Relaxed crystal structures

Mg3FePt12 (P4/mmm), relaxed in r2SCAN:
{"group": "P4/mmm", "cell": {"a": 3.92, "c": 15.654}, "sites": [["Mg", "1a", 0, 0, 0], ["Mg", "2g", 0, 0, 0.251], ["Fe", "1b", 0, 0, 0.5], ["Pt", "1c", 0.5, 0.5, 0], ["Pt", "1d", 0.5, 0.5, 0.5], ["Pt", "2h", 0.5, 0.5, 0.2519], ["Pt", "4i", 0, 0.5, 0.1257], ["Pt", "4i", 0, 0.5, 0.3788]]}

Mg15Pt16 (P4/mmm), no spin, relaxed in r2SCAN:
{"group": "P4/mmm", "cell": {"a": 8.326, "c": 7.032}, "sites": [["Mg", "2f", 0, 0.5, 0], ["Mg", "1c", 0.5, 0.5, 0], ["Mg", "4j", 0.2403, 0.2403, 0], ["Mg", "1b", 0, 0, 0.5], ["Mg", "2e", 0, 0.5, 0.5], ["Mg", "1d", 0.5, 0.5, 0.5], ["Mg", "4k", 0.2509, 0.2509, 0.5], ["Pt", "8s", 0.2469, 0, 0.2528], ["Pt", "8t", 0.25, 0.5, 0.2465]]}

Mg3Pt8Te11 (P-3), relaxed in r2SCAN:
{"group": "P-3", "cell": {"a": 7.963, "c": 22.394}, "sites": [["Mg", "6g", 0.3327, -0.0015, 0.047], ["Te", "6g", 0.6674, 0.0016, 0.0826], ["Te", "6g", 0.1654, 0.3333, 0.2588], ["Te", "2d", "1/3", "2/3", 0.7421], ["Pt", "6g", 0.3339, 0.1678, 0.3132], ["Pt", "2d", "1/3", "2/3", 0.3134], ["Pt", "6g", 0.4993, 0, 0.3796], ["Pt", "2c", 0, 0, 0.3794], ["Te", "6g", 0.1672, 0.3331, 0.435], ["Te", "2d", "1/3", "2/3", 0.5651]]}

MgCoPt2 (P4/mmm), relaxed in r2SCAN:
{"group": "P4/mmm", "cell": {"a": 3.998, "c": 3.604}, "sites": [["Mg", "1a", 0, 0, 0], ["Co", "1c", 0.5, 0.5, 0], ["Pt", "2e", 0, 0.5, 0.5]]}
